Relaxed structures: amorphous Si64B21P15 oxide

A learned potential made each cell by melting and quenching, and DFT then relaxed it at 0 K.

A cell of the glass, with its volume free (B7O65P5Si21), relaxed in r2SCAN+rVV10:
98
Lattice="11.2554 0 0 0 11.2554 0 0 0 11.2554" pbc="T T T"
Si 2.074 4.937 0.148
Si 8.442 5.554 0.119
O 4.221 0.384 0.162
P 2.77 0.309 0.714
O 3.832 8.066 0.748
O 6.14 2.15 0.842
O 7.461 4.571 0.919
O 7.903 11.171 1.039
O 2.413 6.204 1.077
O 2.224 10.279 1.107
O 1.747 3.72 1.177
O 9.418 6.303 1.172
O 9.121 8.806 1.488
B 3.156 7.228 1.591
Si 6.993 1.061 1.737
O 2.774 1.442 1.734
Si 6.863 3.354 1.714
Si 8.896 10.307 2.013
O 10.288 11.078 2.192
O 0.26 1.789 2.297
Si 1.671 2.558 2.284
Si 9.14 7.412 2.307
O 7.929 2.288 2.389
O 5.81 3.955 2.798
O 6.087 0.381 2.902
O 3.263 7.397 2.935
B 10.879 0.786 2.953
O 7.734 6.988 3.03
O 8.149 10.157 3.436
O 10.224 7.424 3.514
O 10.949 4.306 3.611
O 2.208 2.814 3.759
Si 6.726 10.649 4.024
B 9.903 4.674 4.117
O 5.786 9.372 4.244
O 10.85 0.749 4.339
P 5.792 3.995 4.377
Si 2.85 7.745 4.447
Si 7.606 6.268 4.475
O 1.276 8.025 4.532
O 8.779 5.126 4.607
O 6.184 5.506 4.643
O 4.292 4 4.691
Si 10.963 8.1 4.788
O 10.421 9.63 4.84
O 3.615 9.044 5.026
O 6.619 3.015 5.055
Si 2.923 3.2 5.126
B 4.953 9.011 5.27
O 7.023 0.069 5.442
O 3.327 6.554 5.432
P 10.792 10.996 5.542
O 7.723 7.344 5.638
O 2.089 4.333 5.903
O 3.321 1.984 6.095
O 10.606 7.379 6.201
O 0.757 10.894 6.331
O 9.507 0.111 6.351
O 5.466 8.551 6.454
Si 2.718 5.639 6.609
O 11.153 2.459 6.652
Si 7.955 11.015 6.72
Si 6.989 8.118 6.856
O 7.88 9.435 7.131
O 1.534 6.427 7.331
O 5.049 0.852 7.489
Si 0.078 7 7.597
Si 3.642 1.762 7.692
O 3.788 5.276 7.757
O 7.388 0.599 7.967
P 0.535 2.485 7.954
O 2.028 2.728 8.131
O 6.923 7.105 8.099
B 6.06 0.631 8.356
O 10.474 5.915 8.421
O 2.846 0.435 8.475
O 0.309 8.309 8.54
O 4.369 2.868 8.668
O 0.368 1.032 8.765
O 11.063 3.372 9.001
Si 4.257 4.42 9.062
B 1.36 8.774 9.241
P 1.599 0.319 9.336
O 5.777 4.949 9.365
Si 6.301 6.482 9.452
Si 10.759 4.841 9.6
O 1.26 10.133 9.586
O 5.814 0.378 9.696
O 2.425 8.063 9.681
O 4.974 7.307 9.822
O 4.383 9.769 9.993
B 4.82 11.001 10.33
O 3.299 4.626 10.375
O 9.389 4.682 10.419
Si 3.876 8.303 10.41
O 0.745 5.275 10.532
O 7.487 6.576 10.561
O 1.889 0.957 10.733

A cell of the glass, with its volume free (B7O65P5Si21), relaxed in r2SCAN+rVV10:
98
Lattice="11.0946 0 0 0 11.0946 0 0 0 11.0946" pbc="T T T"
O 4.066 1.862 0.046
Si 2.675 2.654 0.003
O 0.61 5.42 0.179
O 8.436 7.016 0.417
Si 5.177 1.021 0.853
Si 4.413 9.205 1.272
P 10.741 9.253 1.328
O 10.855 10.697 1.264
O 2.082 2.595 1.529
O 10.117 3.596 1.488
O 4.611 10.774 1.524
Si 10.99 4.987 1.582
O 5.701 8.28 1.633
Si 8.895 7.178 1.955
O 0.869 8.517 1.98
O 5.785 1.867 2.097
O 9.495 8.701 2.135
O 10.077 6.138 2.215
O 3.189 8.728 2.184
O 8.434 1.638 2.39
O 1.025 4.721 2.69
Si 9.542 2.745 2.756
Si 2.148 3.584 2.795
O 3.596 4.333 2.785
B 1.975 8.858 2.766
O 7.641 6.969 2.913
Si 6.116 7.479 2.963
Si 6.98 1.456 3.104
O 5.245 6.12 3.111
O 10.783 1.995 3.522
O 6.812 11.025 3.616
O 8.852 3.816 3.777
P 3.988 5.485 3.788
O 2.923 6.423 4.103
O 1.904 9.273 4.057
O 1.901 2.825 4.221
O 5.954 8.523 4.183
O 6.9 2.542 4.311
B 7.659 3.689 4.439
Si 6.862 9.776 4.634
P 0.616 2.093 4.777
O 8.395 9.223 4.78
O 10.785 9.63 4.787
O 4.553 4.635 4.952
B 1.033 9.422 5.095
O 7.193 4.712 5.199
O 0.96 0.847 5.439
O 10.922 3.122 5.672
P 9.562 9.638 5.749
O 9.203 0.086 5.994
Si 5.776 4.724 6.018
O 6.362 10.251 6.075
O 1.423 9.212 6.388
O 1.053 5.187 6.588
O 5.678 6.163 6.722
O 3.975 9.5 6.741
O 7.629 1.623 6.888
O 2.697 6.984 6.857
O 9.694 8.825 6.95
B 8.322 0.46 7.008
O 5.748 3.457 6.975
Si 11.066 4.032 7.015
Si 2.689 8.6 7.166
Si 5.203 10.434 7.201
O 5.013 0.947 7.271
O 3.389 4.648 7.528
O 9.668 4.724 7.452
P 2.293 5.603 7.452
Si 6.183 2.053 7.565
O 7.171 8.055 7.725
Si 6.285 6.749 8.089
O 8.193 10.765 8.106
O 0.634 3.121 8.167
O 7.335 5.623 8.638
Si 7.402 9.43 8.572
O 5.844 9.965 8.627
Si 8.928 5.328 8.791
O 2.727 8.578 8.783
O 1.586 5.816 8.861
O 6.441 2.237 9.134
O 5.046 7.13 9.09
O 9.631 6.735 9.227
B 0.551 2.458 9.361
Si 3.774 7.867 9.812
O 10.449 2.208 9.937
O 9.107 4.195 9.925
O 8.188 8.987 9.904
O 1.683 2.03 9.999
B 9.27 2.85 10.144
B 7.049 1.667 10.21
Si 9.22 7.829 10.342
Si 2.008 5.556 10.432
O 8.269 2.065 10.619
O 2.867 4.22 10.704
O 2.966 6.81 10.761
O 4.227 9.046 10.787
O 6.396 0.708 10.943
O 10.569 8.5 11.023

A cell of the glass, with its volume free (B7O65P5Si21), relaxed in r2SCAN+rVV10:
98
Lattice="11.0031 0 0 0 11.0031 0 0 0 11.0031" pbc="T T T"
Si 6.324 6.344 0.202
Si 1.097 10.38 0.333
O 8.097 9.534 0.379
O 8.631 1.921 0.471
O 7.776 5.876 0.615
O 2.422 9.367 0.591
Si 9.156 6.565 1.099
O 3.308 7.076 1.051
Si 2.318 3.633 1.185
O 1.221 4.872 1.279
B 7.761 2.121 1.491
O 5.704 7.211 1.473
O 3.724 4.185 1.704
O 6.86 1.119 1.848
O 0.773 10.743 1.838
O 9.927 5.415 1.921
Si 8.324 9.322 1.95
O 8.821 7.793 2.1
O 1.79 2.5 2.204
O 7.763 3.293 2.156
P 4.364 7.224 2.242
P 0.393 5.416 2.493
O 9.34 10.405 2.518
O 5.808 4.462 2.691
O 4.139 8.622 2.775
O 6.978 9.648 2.792
B 4.401 4.492 2.921
Si 10.695 0.097 2.983
O 10.496 1.699 3.013
O 0.828 6.731 2.951
Si 6.57 0.195 3.144
B 6.845 3.716 3.107
O 4.151 6.122 3.194
O 4.968 0.056 3.451
Si 0.76 2.644 3.451
O 0.317 4.241 3.521
Si 4.196 9.752 4.002
O 3.896 3.834 4.097
O 7.404 0.78 4.408
O 7.05 3.385 4.413
O 0.156 10.5 4.389
O 2.729 10.042 4.508
O 1.367 2.152 4.804
O 5.106 9.026 5.119
Si 7.765 2.164 5.199
O 9.358 2.356 5.439
Si 1.377 10.242 5.411
P 3.497 4.232 5.564
O 2.583 5.361 5.686
O 1.057 8.804 6.122
B 10.015 3.279 6.245
O 4.937 4.482 6.22
O 3.082 2.927 6.311
O 10.632 6.413 6.281
O 1.606 0.415 6.475
Si 1.597 2.109 6.541
O 9.306 4.43 6.546
O 9.439 8.712 6.559
Si 5.512 9.189 6.647
O 7.12 2.077 6.668
O 0.21 3.024 6.783
B 9.529 5.748 6.772
Si 10.882 7.951 6.782
O 6.792 8.305 6.957
O 5.709 10.733 7.091
B 5.375 4.888 7.431
O 8.548 6.444 7.487
Si 8.288 8.05 7.505
O 4.195 8.717 7.547
O 6.431 4.264 8.042
Si 6.919 2.739 8.109
O 4.872 5.964 8.127
O 1.87 2.06 8.255
O 0.004 7.758 8.41
Si 5.578 0.259 8.624
P 3.436 9.338 8.728
O 1.992 9.42 8.697
O 5.713 1.84 8.779
O 8.266 2.667 8.988
O 8.486 8.751 8.954
O 4.128 10.657 9.146
B 5.42 6.143 9.352
O 6.635 10.512 9.548
O 9.163 0.246 9.572
Si 1.348 2.072 9.741
O 6.284 7.173 9.761
O 10.74 2.374 9.909
O 3.817 8.24 9.917
Si 8.137 10.031 9.865
Si 9.229 1.829 9.985
Si 0.024 7.908 9.981
O 1.537 0.606 10.459
O 5.25 5.321 10.492
O 1.521 7.272 10.453
O 2.225 3.108 10.666
O 0.004 9.381 10.662
O 9.977 6.992 10.776
P 2.715 8.011 10.993

A cell of the glass, with its volume free (B7O65P5Si21), relaxed in r2SCAN+rVV10:
98
Lattice="11.0077 0 0 0 11.0077 0 0 0 11.0077" pbc="T T T"
O 6.994 7.745 0.044
Si 10.566 2.965 0.156
O 4.397 7.191 0.154
O 4.403 1.01 0.316
O 9.175 3.784 0.29
O 1.693 8.614 0.394
O 10.803 6.755 0.493
Si 3.504 5.918 0.613
Si 5.596 8.04 0.816
O 5.138 9.596 0.822
O 6.511 3.395 0.864
O 9.121 0.082 1.069
Si 1.044 7.424 1.262
Si 5.097 0.075 1.455
O 0.267 2.464 1.512
O 4.478 4.959 1.46
O 2.26 6.402 1.573
O 6.622 0.503 1.817
Si 5.648 4.002 2.073
Si 8.04 10.848 2.222
O 5.81 7.628 2.375
O 7.85 9.284 2.49
O 0.42 8.137 2.562
O 4.186 0.278 2.789
O 8.532 2.689 2.774
O 4.824 2.832 2.809
Si 0.801 2.709 2.993
O 6.7 4.752 3.05
O 2.27 2.094 3.213
Si 7.085 8.107 3.264
O 0.726 4.279 3.388
O 8.137 6.901 3.416
Si 3.841 1.729 3.454
O 8.719 0.375 3.632
P 9.132 1.875 3.823
O 10.688 1.933 3.933
Si 7.826 5.42 4.006
Si 0.451 8.062 4.145
O 9.308 4.805 4.272
Si 10.882 5.016 4.571
O 0.239 6.579 4.644
O 1.903 8.672 4.609
O 6.533 8.619 4.688
O 10.3 9.036 4.751
O 4.2 1.676 5.027
O 4.247 8.919 5.169
O 8.646 2.181 5.271
O 7.108 5.646 5.433
B 5.523 8.446 5.562
O 10.874 0.176 5.791
O 5.702 3.766 5.761
P 2.89 8.523 5.802
O 3.088 3.844 5.995
O 0.388 4.407 5.963
Si 4.393 2.882 6.096
P 10.113 9.863 6.056
B 6.211 4.956 6.198
O 1.331 2.034 6.394
Si 1.617 3.608 6.645
O 2.763 7.319 6.602
O 8.78 9.865 6.612
O 2.543 9.881 6.669
B 0.29 1.199 6.808
P 8.797 2.481 6.823
O 5.631 7.897 6.768
O 0.189 9.092 7.076
O 8.55 3.877 7.153
O 10.148 1.919 7.311
O 5.779 5.584 7.331
O 7.725 1.478 7.354
O 4.616 2.202 7.534
B 6.148 6.896 7.543
P 1.354 9.944 7.675
O 0.866 0.335 7.947
O 1.749 4.112 8.166
B 4.659 1.28 8.512
O 6.954 7.267 8.55
O 5.815 0.656 8.906
Si 7.342 1.178 8.91
O 1.828 9.323 8.977
O 3.483 0.952 9.148
O 0.443 6.159 9.295
Si 1.453 4.89 9.526
O 8.329 0.061 9.558
O 7.488 2.575 9.685
O 9.234 6.924 9.755
Si 7.636 6.768 9.913
O 7.284 5.225 10.223
B 10.483 6.599 10.169
O 10.292 1.637 10.29
O 2.843 5.284 10.28
O 10.753 10.083 10.347
Si 9.604 0.208 10.548
B 3.381 0.687 10.477
O 0.666 3.878 10.484
Si 1.332 9.853 10.483
Si 7.632 3.749 10.778
O 2.213 0.109 10.934
